Relaxed structures from a DFT study of one Na atom on free-standing monolayer h-BN with a Stone-Wales defect

They can include metastable forms and reference structures, such as a clean host or a free molecule. Learned potentials proposed many of the starting structures, and made any amorphous part.

A slab (B36N36Na, net moment 1 μB), relaxed in r2SCAN+rVV10:
73
Lattice="14.9964 0 0 -7.4982 12.9873 0 0 0 14" pbc="T T F"
N 6.781 10.233 5.184
B 5.54 10.988 5.298
B 6.827 8.839 5.416
N 4.289 10.336 5.421
B 7.925 11.048 5.461
N 5.67 12.419 5.463
N 5.573 8.167 5.569
N 8.11 8.199 5.601
B 4.323 8.91 5.597
B 3.09 11.12 5.634
B 7.114 12.52 5.647
B 11.976 0.251 5.721
B 9.32 8.987 5.709
N -5.751 10.459 5.692
N 3.166 12.568 5.716
B 8.141 6.772 5.808
N 1.826 10.436 5.795
B 9.406 0.307 5.893
N 6.89 6.065 5.921
N 9.402 6.065 5.929
B 5.622 6.776 5.884
N -4.417 8.279 5.892
N 3.083 8.253 5.876
B 1.835 8.999 5.922
B 0.577 11.168 5.912
N 0.613 12.608 5.945
N 9.447 1.745 5.998
N 12.021 1.698 5.981
B 10.732 2.438 6.02
B 9.433 4.619 6.025
B 10.628 6.819 5.972
B -3.197 9.044 5.99
N -3.248 10.507 5.997
N -0.697 10.475 5.994
B -4.538 11.241 5.955
B -1.967 11.201 6.038
B 6.848 0.342 6.087
B 8.182 2.47 6.092
N 8.175 3.911 6.081
N 10.699 3.891 6.072
B 6.916 4.64 6.112
N -3.112 6.096 6.124
N -1.934 8.318 6.097
N 0.583 8.31 6.111
B -0.68 9.033 6.068
N -1.952 12.644 6.117
N 0.284 0.602 6.182
N 6.904 1.778 6.173
B 13.269 2.432 6.234
B 11.935 4.634 6.171
N 4.384 6.12 6.174
B -1.896 6.869 6.196
B 3.127 6.852 6.169
N -4.562 12.709 6.185
B 4.28 0.386 6.271
B 5.664 2.51 6.334
N -1.794 3.908 6.333
N 5.665 3.953 6.32
B 0.611 6.885 6.323
B 1.765 0.637 6.39
B 4.426 4.71 6.415
N -0.641 6.166 6.377
N 1.885 6.19 6.44
N 4.397 1.822 6.469
N -0.363 1.872 6.452
B -0.605 4.729 6.517
B 3.222 2.62 6.713
N 3.191 4.053 6.706
B 1.929 4.785 6.69
N 1.975 1.97 6.83
B 0.745 2.707 6.77
N 0.667 4.109 6.804
Na 14.298 0.051 8.816

A slab (B36N36Na, net moment 1 μB), relaxed in r2SCAN+rVV10:
73
Lattice="14.9964 0 0 -7.4982 12.9873 0 0 0 14" pbc="T T F"
N 6.813 10.237 5.19
B 5.572 10.992 5.305
B 6.859 8.844 5.422
N 4.32 10.341 5.427
B 7.957 11.052 5.468
N 5.702 12.423 5.469
N 5.605 8.172 5.576
N 8.142 8.204 5.608
B 4.354 8.915 5.605
B 3.122 11.125 5.64
B 12.008 0.256 5.726
B 9.352 8.992 5.715
N -5.719 10.464 5.698
B 7.145 12.524 5.652
N 3.198 12.573 5.721
B 8.173 6.777 5.816
N 1.858 10.441 5.803
B 9.438 0.312 5.899
N 6.921 6.07 5.93
N 9.433 6.07 5.936
B 5.653 6.781 5.894
N -4.385 8.284 5.898
N 3.115 8.259 5.886
B 1.867 9.004 5.931
B 0.609 11.173 5.919
N 12.053 1.704 5.984
N 9.479 1.75 6.004
B 10.764 2.443 6.025
B 9.465 4.625 6.032
B 10.66 6.824 5.978
B -3.165 9.049 5.997
N -3.216 10.512 6.003
N -0.666 10.48 6.001
B -4.506 11.246 5.96
B -1.935 11.207 6.044
N 0.645 12.613 5.951
B 6.88 0.347 6.094
B 8.214 2.475 6.1
N 8.207 3.916 6.089
N 10.731 3.896 6.077
B 6.948 4.645 6.121
N -3.08 6.102 6.13
N -1.902 8.323 6.105
N 0.614 8.316 6.12
B -0.648 9.038 6.076
N -1.92 12.649 6.123
N 0.317 0.609 6.18
N 6.936 1.783 6.181
B 13.301 2.438 6.237
B 11.967 4.639 6.177
N 4.416 6.125 6.186
B -1.864 6.874 6.203
B 3.159 6.858 6.18
N -4.53 12.715 6.189
B 4.312 0.392 6.277
B 5.697 2.515 6.343
N -1.762 3.914 6.337
N 5.697 3.958 6.331
B 0.643 6.891 6.333
B 1.797 0.643 6.392
B 4.458 4.716 6.427
N -0.609 6.171 6.385
N 4.429 1.827 6.477
N -0.33 1.878 6.452
B -0.573 4.734 6.524
N 1.916 6.196 6.451
B 3.254 2.626 6.721
N 3.223 4.058 6.717
B 1.961 4.791 6.7
N 2.006 1.975 6.835
B 0.777 2.712 6.774
N 0.698 4.114 6.811
Na 14.33 0.111 8.81

A slab (B36N36Na, net moment 1 μB), relaxed in r2SCAN+rVV10:
73
Lattice="14.9964 0 0 -7.4982 12.9873 0 0 0 14" pbc="T T F"
Na -0.711 1.855 5.183
B 1.858 0.35 8.804
B 11.855 0.35 8.805
B 14.355 0.348 8.814
B 4.357 0.35 8.792
B 6.856 0.35 8.789
B 9.356 0.35 8.794
N -0.642 1.793 8.817
N 1.858 1.793 8.808
N 4.357 1.793 8.793
N 6.856 1.793 8.789
N 9.356 1.793 8.795
N 11.855 1.793 8.81
B 0.609 2.515 8.814
B 3.108 2.515 8.799
B 5.607 2.515 8.79
B 8.106 2.515 8.791
B 10.605 2.515 8.8
B 13.103 2.515 8.815
N -1.892 3.958 8.809
N 0.608 3.958 8.808
N 3.107 3.958 8.796
N 5.607 3.958 8.789
N 8.106 3.958 8.79
N 10.605 3.958 8.798
B -0.642 4.68 8.805
B 1.858 4.68 8.798
B 4.357 4.679 8.79
B 6.856 4.679 8.788
B 9.355 4.679 8.792
B 11.854 4.68 8.8
N -3.141 6.122 8.793
N -0.642 6.122 8.796
N 1.858 6.122 8.793
N 4.357 6.122 8.788
N 6.856 6.122 8.787
N 9.356 6.122 8.789
B -1.892 6.844 8.792
B 0.608 6.844 8.792
B 3.107 6.844 8.789
B 5.607 6.844 8.787
B 8.106 6.844 8.788
B 10.605 6.844 8.79
N -4.391 8.287 8.788
N -1.892 8.287 8.788
N 0.608 8.287 8.788
N 3.107 8.287 8.788
N 5.607 8.287 8.788
N 8.106 8.287 8.788
B -3.141 9.008 8.787
B -0.642 9.008 8.787
B 1.858 9.008 8.788
B 4.357 9.008 8.789
B 6.856 9.008 8.79
B 9.356 9.008 8.789
N -5.641 10.451 8.792
N -3.141 10.451 8.787
N -0.642 10.451 8.786
N 1.858 10.451 8.789
N 4.357 10.451 8.793
N 6.856 10.451 8.796
B -4.391 11.173 8.791
B -1.892 11.173 8.787
B 0.608 11.173 8.788
B 3.107 11.173 8.793
B 5.607 11.172 8.799
B 8.106 11.172 8.798
N -6.89 12.616 8.808
N -4.391 12.616 8.795
N -1.892 12.616 8.788
N 0.608 12.616 8.789
N 3.107 12.616 8.797
N 5.607 12.616 8.808

A slab (B36N36Na, net moment 1 μB), relaxed in r2SCAN+rVV10:
73
Lattice="14.9964 0 0 -7.4982 12.9873 0 0 0 14" pbc="T T F"
Na 1.577 1.61 5.184
B 1.861 0.352 8.815
B 4.36 0.353 8.804
B 6.859 0.354 8.794
B 9.359 0.354 8.79
B 11.858 0.354 8.794
B 14.357 0.353 8.807
N -0.639 1.797 8.81
N 1.86 1.797 8.816
N 4.36 1.797 8.806
N 6.859 1.797 8.794
N 9.359 1.797 8.79
N 11.858 1.797 8.795
B 0.609 2.519 8.814
B 3.112 2.519 8.811
B 5.61 2.518 8.798
B 8.109 2.518 8.791
B 10.608 2.518 8.791
B 13.107 2.519 8.8
N -1.889 3.961 8.798
N 0.611 3.961 8.809
N 3.11 3.961 8.806
N 5.61 3.961 8.795
N 8.109 3.961 8.79
N 10.608 3.961 8.79
B -0.64 4.683 8.8
B 1.86 4.683 8.804
B 4.36 4.683 8.798
B 6.859 4.683 8.791
B 9.359 4.683 8.789
B 11.858 4.683 8.792
N -3.139 6.126 8.791
N -0.639 6.126 8.795
N 1.86 6.126 8.797
N 4.36 6.126 8.793
N 6.859 6.126 8.79
N 9.359 6.126 8.788
B -1.889 6.847 8.792
B 0.611 6.847 8.794
B 3.11 6.847 8.793
B 5.61 6.847 8.79
B 8.109 6.847 8.789
B 10.608 6.847 8.789
N -4.388 8.29 8.791
N -1.889 8.29 8.791
N 0.611 8.29 8.791
N 3.11 8.29 8.79
N 5.61 8.29 8.79
N 8.109 8.29 8.79
B -3.138 9.012 8.792
B -0.639 9.012 8.791
B 1.86 9.012 8.79
B 4.36 9.012 8.79
B 6.859 9.012 8.791
B 9.359 9.012 8.792
N -5.638 10.455 8.798
N -3.139 10.455 8.795
N -0.639 10.455 8.791
N 1.86 10.455 8.789
N 4.36 10.455 8.79
N 6.859 10.455 8.795
B -4.388 11.176 8.801
B -1.889 11.176 8.795
B 0.611 11.176 8.79
B 3.11 11.176 8.79
B 5.609 11.176 8.794
B 8.109 11.175 8.801
N -6.888 12.619 8.81
N -4.388 12.619 8.81
N -1.889 12.619 8.798
N 0.611 12.619 8.791
N 3.11 12.619 8.79
N 5.61 12.619 8.799

A slab (B36N36Na, net moment 1 μB), relaxed in r2SCAN+rVV10:
73
Lattice="14.9964 0 0 -7.4982 12.9873 0 0 0 14" pbc="T T F"
B 1.891 0.368 5.205
B 4.39 0.368 5.213
B 6.889 0.368 5.212
B 9.388 0.368 5.203
B 11.886 0.369 5.189
B 14.389 0.369 5.191
N -0.609 1.811 5.196
N 1.89 1.811 5.207
N 4.39 1.811 5.213
N 6.889 1.811 5.212
N 9.388 1.811 5.205
N 11.888 1.811 5.194
B 0.641 2.533 5.205
B 3.14 2.533 5.212
B 5.639 2.533 5.214
B 8.138 2.533 5.211
B 10.637 2.533 5.203
B 13.138 2.533 5.199
N -1.859 3.976 5.206
N 0.641 3.976 5.21
N 3.14 3.976 5.214
N 5.639 3.976 5.214
N 8.139 3.976 5.212
N 10.638 3.976 5.209
B -0.609 4.697 5.21
B 1.89 4.697 5.213
B 4.39 4.697 5.215
B 6.889 4.697 5.214
B 9.388 4.697 5.212
B 11.888 4.697 5.21
N -3.109 6.14 5.213
N -0.609 6.14 5.214
N 1.89 6.14 5.214
N 4.39 6.14 5.214
N 6.889 6.14 5.213
N 9.388 6.14 5.214
B -1.859 6.862 5.214
B 0.641 6.862 5.214
B 3.14 6.862 5.213
B 5.639 6.861 5.212
B 8.139 6.862 5.213
B 10.638 6.862 5.214
N -4.358 8.305 5.214
N -1.859 8.305 5.215
N 0.641 8.305 5.214
N 3.14 8.305 5.21
N 5.639 8.305 5.208
N 8.139 8.305 5.211
B -3.109 9.026 5.215
B -0.609 9.026 5.214
B 1.89 9.026 5.21
B 4.39 9.026 5.206
B 6.889 9.026 5.206
B 9.388 9.026 5.211
N -5.608 10.469 5.208
N -3.109 10.469 5.214
N -0.609 10.469 5.213
N 1.89 10.469 5.206
N 4.39 10.469 5.197
N 6.889 10.469 5.198
B -4.358 11.191 5.211
B -1.859 11.191 5.214
B 0.64 11.191 5.209
B 3.139 11.191 5.199
B 5.639 11.189 5.192
B 8.139 11.191 5.201
N -6.858 12.634 5.197
N -4.358 12.634 5.21
N -1.859 12.634 5.213
N 0.64 12.634 5.208
N 3.14 12.634 5.194
N 5.639 12.634 5.189
Na 5.622 12.823 8.811

A slab (B36N36Na, net moment 1 μB), relaxed in r2SCAN+rVV10:
73
Lattice="14.9964 0 0 -7.4982 12.9873 0 0 0 14" pbc="T T F"
B 1.875 0.373 5.175
B 4.373 0.373 5.189
B 6.872 0.373 5.196
B 9.371 0.373 5.195
B 11.87 0.373 5.187
B 14.369 0.373 5.175
N -0.626 1.816 5.178
N 1.873 1.816 5.178
N 4.373 1.816 5.191
N 6.872 1.816 5.197
N 9.372 1.816 5.195
N 11.871 1.816 5.189
B 0.624 2.538 5.181
B 3.124 2.538 5.188
B 5.623 2.537 5.196
B 8.122 2.537 5.197
B 10.621 2.537 5.194
B 13.12 2.538 5.186
N -1.876 3.98 5.191
N 0.624 3.98 5.188
N 3.123 3.98 5.192
N 5.623 3.98 5.197
N 8.122 3.98 5.199
N 10.621 3.981 5.196
B -0.626 4.702 5.192
B 1.874 4.702 5.192
B 4.373 4.702 5.196
B 6.872 4.702 5.199
B 9.371 4.702 5.198
B 11.871 4.702 5.195
N -3.125 6.145 5.197
N -0.626 6.145 5.195
N 1.873 6.145 5.196
N 4.373 6.145 5.197
N 6.872 6.145 5.199
N 9.372 6.145 5.198
B -1.876 6.867 5.196
B 0.624 6.866 5.196
B 3.123 6.867 5.197
B 5.623 6.866 5.198
B 8.122 6.866 5.198
B 10.621 6.866 5.197
N -4.375 8.309 5.196
N -1.876 8.309 5.197
N 0.624 8.309 5.197
N 3.123 8.309 5.197
N 5.623 8.309 5.195
N 8.122 8.309 5.195
B -3.126 9.031 5.195
B -0.626 9.031 5.196
B 1.873 9.031 5.196
B 4.373 9.031 5.195
B 6.872 9.03 5.193
B 9.372 9.03 5.193
N -5.625 10.474 5.186
N -3.126 10.474 5.193
N -0.626 10.474 5.196
N 1.873 10.474 5.195
N 4.373 10.474 5.192
N 6.872 10.474 5.185
B -4.375 11.195 5.187
B -1.876 11.196 5.194
B 0.624 11.196 5.196
B 3.123 11.196 5.193
B 5.622 11.195 5.186
B 8.122 11.194 5.181
N -6.875 12.639 5.174
N -4.375 12.639 5.181
N -1.876 12.639 5.194
N 0.624 12.639 5.196
N 3.123 12.639 5.192
N 5.622 12.639 5.18
Na 0.619 0.215 8.826

A slab (B36N36Na, net moment 1 μB), relaxed in r2SCAN+rVV10:
73
Lattice="14.9964 0 0 -7.4982 12.9873 0 0 0 14" pbc="T T F"
B 1.86 0.372 5.18
B 4.362 0.372 5.185
B 6.86 0.372 5.199
B 9.359 0.371 5.205
B 11.858 0.371 5.203
B 14.357 0.372 5.193
N -0.639 1.814 5.195
N 1.861 1.814 5.185
N 4.36 1.814 5.189
N 6.86 1.814 5.201
N 9.359 1.814 5.206
N 11.858 1.814 5.204
B 0.61 2.536 5.194
B 3.111 2.536 5.191
B 5.61 2.536 5.198
B 8.109 2.536 5.205
B 10.609 2.536 5.206
B 13.108 2.536 5.202
N -1.889 3.979 5.204
N 0.611 3.979 5.2
N 3.111 3.979 5.198
N 5.61 3.979 5.203
N 8.109 3.979 5.206
N 10.609 3.979 5.207
B -0.639 4.7 5.204
B 1.861 4.7 5.201
B 4.36 4.7 5.203
B 6.86 4.7 5.206
B 9.359 4.7 5.207
B 11.858 4.7 5.206
N -3.138 6.143 5.206
N -0.639 6.143 5.206
N 1.861 6.143 5.205
N 4.36 6.143 5.206
N 6.86 6.143 5.206
N 9.359 6.143 5.206
B -1.888 6.865 5.205
B 0.611 6.865 5.206
B 3.11 6.865 5.207
B 5.61 6.865 5.207
B 8.109 6.865 5.205
B 10.609 6.865 5.204
N -4.388 8.308 5.199
N -1.888 8.308 5.202
N 0.611 8.308 5.206
N 3.11 8.308 5.207
N 5.61 8.308 5.205
N 8.109 8.308 5.201
B -3.138 9.029 5.197
B -0.639 9.029 5.203
B 1.861 9.029 5.207
B 4.36 9.029 5.206
B 6.86 9.029 5.201
B 9.359 9.029 5.195
N -5.637 10.472 5.185
N -3.138 10.472 5.189
N -0.639 10.472 5.2
N 1.861 10.473 5.206
N 4.36 10.472 5.205
N 6.86 10.472 5.196
B -4.388 11.193 5.182
B -1.888 11.194 5.194
B 0.611 11.194 5.203
B 3.11 11.194 5.206
B 5.61 11.194 5.2
B 8.109 11.194 5.188
N -6.887 12.637 5.184
N -4.388 12.637 5.179
N -1.888 12.637 5.191
N 0.611 12.637 5.203
N 3.11 12.637 5.205
N 5.61 12.637 5.198
Na -4.78 12.61 8.821

A slab (B36N36Na, net moment 1 μB), relaxed in r2SCAN+rVV10:
73
Lattice="14.9964 0 0 -7.4982 12.9873 0 0 0 14" pbc="T T F"
Na -0.621 1.782 5.189
B 1.874 0.381 8.801
B 4.373 0.382 8.791
B 6.872 0.382 8.788
B 9.372 0.382 8.79
B 11.871 0.381 8.8
B 14.37 0.38 8.809
N -0.626 1.825 8.811
N 1.874 1.825 8.805
N 4.373 1.825 8.793
N 6.872 1.825 8.789
N 9.372 1.825 8.792
N 11.871 1.825 8.804
B 0.625 2.547 8.809
B 3.124 2.546 8.797
B 5.623 2.546 8.79
B 8.122 2.546 8.79
B 10.621 2.546 8.797
B 13.119 2.547 8.809
N -1.876 3.989 8.805
N 0.624 3.989 8.805
N 3.123 3.989 8.796
N 5.623 3.989 8.79
N 8.122 3.989 8.79
N 10.621 3.989 8.796
B -0.626 4.711 8.802
B 1.874 4.711 8.798
B 4.373 4.711 8.792
B 6.872 4.711 8.79
B 9.371 4.711 8.792
B 11.87 4.711 8.797
N -3.126 6.154 8.793
N -0.626 6.154 8.795
N 1.874 6.154 8.793
N 4.373 6.154 8.79
N 6.872 6.154 8.789
N 9.372 6.154 8.79
B -1.876 6.875 8.792
B 0.624 6.875 8.792
B 3.123 6.875 8.79
B 5.623 6.875 8.789
B 8.122 6.875 8.789
B 10.621 6.875 8.79
N -4.375 8.318 8.789
N -1.876 8.318 8.789
N 0.624 8.318 8.788
N 3.123 8.318 8.788
N 5.623 8.318 8.789
N 8.122 8.318 8.789
B -3.125 9.04 8.788
B -0.626 9.04 8.787
B 1.874 9.04 8.787
B 4.373 9.039 8.789
B 6.872 9.039 8.79
B 9.372 9.039 8.79
N -5.625 10.483 8.792
N -3.125 10.483 8.788
N -0.626 10.483 8.786
N 1.874 10.483 8.787
N 4.373 10.483 8.791
N 6.872 10.483 8.793
B -4.375 11.204 8.791
B -1.876 11.204 8.787
B 0.624 11.204 8.787
B 3.123 11.204 8.79
B 5.623 11.203 8.795
B 8.122 11.203 8.796
N -6.875 12.647 8.804
N -4.375 12.647 8.794
N -1.876 12.647 8.788
N 0.624 12.647 8.787
N 3.123 12.647 8.793
N 5.623 12.647 8.803

A slab (B36N36Na, net moment 1 μB), relaxed in r2SCAN+rVV10:
73
Lattice="14.9964 0 0 -7.4982 12.9873 0 0 0 14" pbc="T T F"
B 1.881 0.358 5.177
B 4.381 0.358 5.183
B 6.88 0.358 5.18
B 9.379 0.358 5.168
B 11.878 0.357 5.155
B 14.379 0.358 5.161
N -0.618 1.801 5.161
N 1.881 1.801 5.177
N 4.381 1.801 5.184
N 6.88 1.801 5.18
N 9.379 1.801 5.169
N 11.879 1.801 5.155
B 0.632 2.523 5.172
B 3.131 2.523 5.182
B 5.63 2.523 5.183
B 8.129 2.523 5.176
B 10.628 2.523 5.164
B 13.129 2.523 5.159
N -1.868 3.966 5.167
N 0.632 3.966 5.177
N 3.131 3.966 5.184
N 5.63 3.966 5.184
N 8.13 3.966 5.179
N 10.629 3.966 5.171
B -0.618 4.688 5.176
B 1.882 4.687 5.182
B 4.381 4.687 5.185
B 6.88 4.687 5.183
B 9.379 4.687 5.177
B 11.879 4.688 5.173
N -3.118 6.13 5.179
N -0.618 6.13 5.181
N 1.881 6.13 5.184
N 4.381 6.13 5.184
N 6.88 6.13 5.183
N 9.379 6.13 5.18
B -1.868 6.852 5.182
B 0.632 6.852 5.183
B 3.131 6.852 5.183
B 5.63 6.852 5.182
B 8.13 6.852 5.181
B 10.629 6.852 5.181
N -4.367 8.295 5.182
N -1.868 8.295 5.184
N 0.632 8.295 5.183
N 3.131 8.295 5.179
N 5.63 8.295 5.178
N 8.13 8.295 5.18
B -3.118 9.016 5.183
B -0.618 9.016 5.183
B 1.881 9.016 5.18
B 4.381 9.016 5.176
B 6.88 9.016 5.177
B 9.379 9.016 5.181
N -5.617 10.459 5.179
N -3.118 10.459 5.184
N -0.618 10.459 5.182
N 1.881 10.459 5.175
N 4.381 10.459 5.169
N 6.88 10.459 5.172
B -4.367 11.181 5.182
B -1.868 11.181 5.183
B 0.632 11.181 5.178
B 3.131 11.18 5.168
B 5.63 11.18 5.166
B 8.13 11.181 5.174
N -6.867 12.624 5.17
N -4.367 12.624 5.182
N -1.868 12.624 5.183
N 0.632 12.624 5.176
N 3.131 12.624 5.161
N 5.63 12.624 5.157
Na 12.538 1.285 8.845

A slab (B36N36Na, net moment 1 μB), relaxed in r2SCAN+rVV10:
73
Lattice="14.9964 0 0 -7.4982 12.9873 0 0 0 14" pbc="T T F"
Na -5.997 12.929 5.258
N 6.771 10.281 7.072
B 5.533 11.038 7.183
B 6.819 8.894 7.323
N 4.281 10.383 7.32
B 7.926 11.112 7.273
N 5.664 12.468 7.321
N 5.567 8.218 7.487
N 8.103 8.248 7.501
B 4.315 8.96 7.504
B 3.082 11.166 7.525
B 7.121 12.584 7.459
B 11.976 0.295 7.598
B 9.313 9.035 7.602
N -5.753 10.506 7.564
N 3.16 12.612 7.603
B 8.134 6.821 7.707
N 1.818 10.481 7.69
B 9.401 0.352 7.775
N 6.883 6.113 7.823
N 9.394 6.111 7.825
B 5.615 6.826 7.791
N -4.424 8.325 7.791
N 3.075 8.3 7.783
B 1.828 9.045 7.822
B 0.57 11.214 7.801
B -4.544 11.28 7.844
N 0.605 12.653 7.828
N 12.016 1.742 7.866
N 9.44 1.79 7.88
B 10.729 2.481 7.904
B 9.427 4.665 7.915
B 10.621 6.864 7.869
B -3.203 9.087 7.887
N -0.705 10.521 7.886
N -3.254 10.552 7.892
B -1.973 11.246 7.924
B 6.841 0.388 7.964
B 8.176 2.516 7.973
N 10.693 3.936 7.961
N 8.168 3.957 7.968
B 6.909 4.686 8.003
N -3.118 6.141 8.021
N -1.941 8.363 7.995
N 0.574 8.356 8.011
B -0.687 9.078 7.965
N -1.961 12.69 7.993
B 4.273 0.435 8.143
N 0.276 0.641 8.086
N 6.896 1.824 8.05
B 13.27 2.47 8.121
B 11.93 4.677 8.064
N 4.376 6.166 8.074
B -1.903 6.912 8.093
B 3.119 6.898 8.07
N -4.576 12.757 8.05
B 5.656 2.556 8.212
N -1.8 3.952 8.226
N 5.657 3.998 8.206
B 0.603 6.93 8.222
B 1.741 0.678 8.311
N -0.366 1.913 8.335
N 4.387 1.867 8.346
B 4.417 4.755 8.304
N -0.649 6.21 8.275
N 1.876 6.235 8.337
B -0.613 4.772 8.414
B 3.21 2.663 8.602
N 3.182 4.096 8.593
B 1.919 4.828 8.584
N 1.966 2.012 8.742
B 0.733 2.747 8.669
N 0.658 4.152 8.703

A slab (B36N36Na, net moment 1 μB), relaxed in r2SCAN+rVV10:
73
Lattice="14.9964 0 0 -7.4982 12.9873 0 0 0 14" pbc="T T F"
B 1.891 0.37 5.199
B 4.39 0.37 5.209
B 6.889 0.37 5.21
B 9.388 0.37 5.201
B 11.887 0.371 5.185
B 14.389 0.371 5.185
N -0.609 1.813 5.189
N 1.891 1.813 5.201
N 4.39 1.813 5.21
N 6.889 1.813 5.21
N 9.388 1.813 5.203
N 11.888 1.813 5.19
B 0.641 2.535 5.199
B 3.14 2.535 5.207
B 5.639 2.535 5.211
B 8.139 2.535 5.209
B 10.638 2.535 5.2
B 13.138 2.535 5.193
N -1.859 3.978 5.202
N 0.641 3.978 5.205
N 3.14 3.978 5.209
N 5.639 3.978 5.212
N 8.139 3.978 5.21
N 10.638 3.978 5.205
B -0.609 4.699 5.206
B 1.891 4.699 5.209
B 4.39 4.699 5.211
B 6.889 4.699 5.212
B 9.388 4.699 5.209
B 11.888 4.699 5.206
N -3.108 6.142 5.21
N -0.609 6.142 5.21
N 1.89 6.142 5.21
N 4.39 6.142 5.21
N 6.889 6.142 5.211
N 9.389 6.142 5.211
B -1.859 6.864 5.211
B 0.641 6.864 5.211
B 3.14 6.864 5.21
B 5.639 6.863 5.209
B 8.139 6.864 5.21
B 10.638 6.864 5.211
N -4.358 8.307 5.211
N -1.859 8.307 5.213
N 0.641 8.307 5.211
N 3.14 8.307 5.207
N 5.639 8.307 5.204
N 8.139 8.307 5.207
B -3.109 9.028 5.212
B -0.609 9.028 5.212
B 1.89 9.028 5.208
B 4.39 9.027 5.202
B 6.889 9.027 5.201
B 9.389 9.028 5.207
N -5.608 10.471 5.203
N -3.109 10.471 5.211
N -0.609 10.471 5.211
N 1.89 10.471 5.204
N 4.39 10.471 5.192
N 6.889 10.471 5.192
B -4.358 11.193 5.207
B -1.859 11.193 5.211
B 0.641 11.193 5.208
B 3.14 11.193 5.196
B 5.639 11.191 5.186
B 8.139 11.193 5.195
N -6.857 12.636 5.19
N -4.358 12.636 5.205
N -1.859 12.636 5.211
N 0.641 12.636 5.207
N 3.14 12.636 5.191
N 5.639 12.636 5.183
Na 5.563 12.638 8.817

A slab (B36N36Na, net moment 1 μB), relaxed in r2SCAN+rVV10:
73
Lattice="14.9964 0 0 -7.4982 12.9873 0 0 0 14" pbc="T T F"
B 1.857 0.38 5.193
B 4.356 0.379 5.207
B 6.854 0.379 5.216
B 9.354 0.379 5.216
B 11.852 0.379 5.207
B 14.351 0.38 5.192
N -0.644 1.822 5.197
N 1.856 1.822 5.197
N 4.355 1.822 5.209
N 6.854 1.822 5.216
N 9.354 1.822 5.216
N 11.853 1.822 5.209
B 0.606 2.544 5.201
B 3.106 2.544 5.206
B 5.605 2.544 5.214
B 8.104 2.544 5.217
B 10.603 2.544 5.214
B 13.102 2.544 5.206
N -1.894 3.986 5.211
N 0.606 3.986 5.208
N 3.105 3.986 5.211
N 5.605 3.986 5.215
N 8.104 3.986 5.216
N 10.603 3.986 5.215
B -0.644 4.708 5.212
B 1.856 4.708 5.212
B 4.355 4.708 5.214
B 6.854 4.708 5.216
B 9.354 4.708 5.216
B 11.853 4.708 5.215
N -3.143 6.151 5.216
N -0.644 6.151 5.216
N 1.856 6.151 5.216
N 4.355 6.151 5.215
N 6.854 6.151 5.215
N 9.354 6.151 5.215
B -1.894 6.873 5.216
B 0.606 6.873 5.217
B 3.105 6.873 5.216
B 5.605 6.872 5.214
B 8.104 6.872 5.213
B 10.603 6.872 5.215
N -4.393 8.316 5.212
N -1.894 8.316 5.217
N 0.606 8.316 5.218
N 3.105 8.316 5.216
N 5.605 8.316 5.212
N 8.104 8.315 5.209
B -3.143 9.037 5.213
B -0.644 9.037 5.218
B 1.856 9.037 5.218
B 4.355 9.037 5.213
B 6.854 9.036 5.207
B 9.354 9.036 5.207
N -5.643 10.48 5.198
N -3.143 10.48 5.21
N -0.644 10.48 5.218
N 1.856 10.48 5.217
N 4.355 10.48 5.21
N 6.854 10.48 5.198
B -4.393 11.201 5.202
B -1.893 11.202 5.214
B 0.606 11.202 5.218
B 3.105 11.202 5.214
B 5.604 11.201 5.202
B 8.104 11.2 5.193
N -6.892 12.645 5.19
N -4.393 12.645 5.198
N -1.894 12.645 5.213
N 0.606 12.645 5.218
N 3.105 12.645 5.213
N 5.605 12.645 5.198
Na -6.922 12.664 8.81

A slab (B36N36Na, net moment 1 μB), relaxed in r2SCAN+rVV10:
73
Lattice="14.9964 0 0 -7.4982 12.9873 0 0 0 14" pbc="T T F"
Na 14.304 0.1 5.201
N 2.008 1.998 7.153
B 0.778 2.735 7.213
N 0.699 4.137 7.181
B 3.255 2.648 7.273
N 3.223 4.081 7.282
B 1.961 4.813 7.298
N 4.43 1.849 7.516
N -0.33 1.9 7.528
B -0.572 4.757 7.467
B 1.798 0.665 7.592
B 4.459 4.738 7.575
N -0.608 6.193 7.609
N 1.917 6.218 7.551
B 4.313 0.414 7.711
B 5.697 2.537 7.652
B 13.302 2.46 7.748
N -1.762 3.936 7.651
N 5.698 3.98 7.669
B 0.644 6.913 7.665
N 0.317 0.63 7.798
N 6.937 1.805 7.811
B 11.967 4.662 7.812
N 4.416 6.146 7.819
B -1.863 6.896 7.788
B 3.159 6.879 7.824
N -4.53 12.737 7.797
B 6.881 0.369 7.896
B 8.214 2.498 7.893
N 8.208 3.939 7.906
N 10.732 3.919 7.912
B 6.949 4.667 7.877
N -3.079 6.124 7.859
N -1.901 8.346 7.886
N 0.615 8.338 7.878
B -0.647 9.06 7.917
B -1.934 11.229 7.945
N -1.92 12.671 7.865
N 12.053 1.726 8.003
N 9.479 1.772 7.986
B 10.764 2.466 7.964
B 9.465 4.647 7.96
B 10.66 6.847 8.012
B -3.165 9.072 7.992
N -3.215 10.535 7.985
N -0.665 10.503 7.991
B -4.505 11.269 8.026
N 0.646 12.635 8.039
B 9.439 0.334 8.091
N 6.922 6.092 8.07
N 9.434 6.092 8.056
B 5.654 6.803 8.108
N -4.384 8.306 8.09
N 3.115 8.28 8.117
B 1.868 9.026 8.068
B 0.609 11.196 8.073
B 8.174 6.8 8.179
N 1.859 10.463 8.193
B 12.009 0.278 8.262
B 9.353 9.014 8.274
N -5.718 10.487 8.288
B 7.146 12.546 8.33
N 3.199 12.595 8.268
N 5.606 8.194 8.424
N 8.143 8.227 8.385
B 4.355 8.937 8.395
B 3.122 11.148 8.353
B 7.958 11.075 8.518
N 5.703 12.446 8.516
B 6.86 8.867 8.572
N 4.321 10.364 8.568
B 5.573 11.015 8.685
N 6.814 10.261 8.799
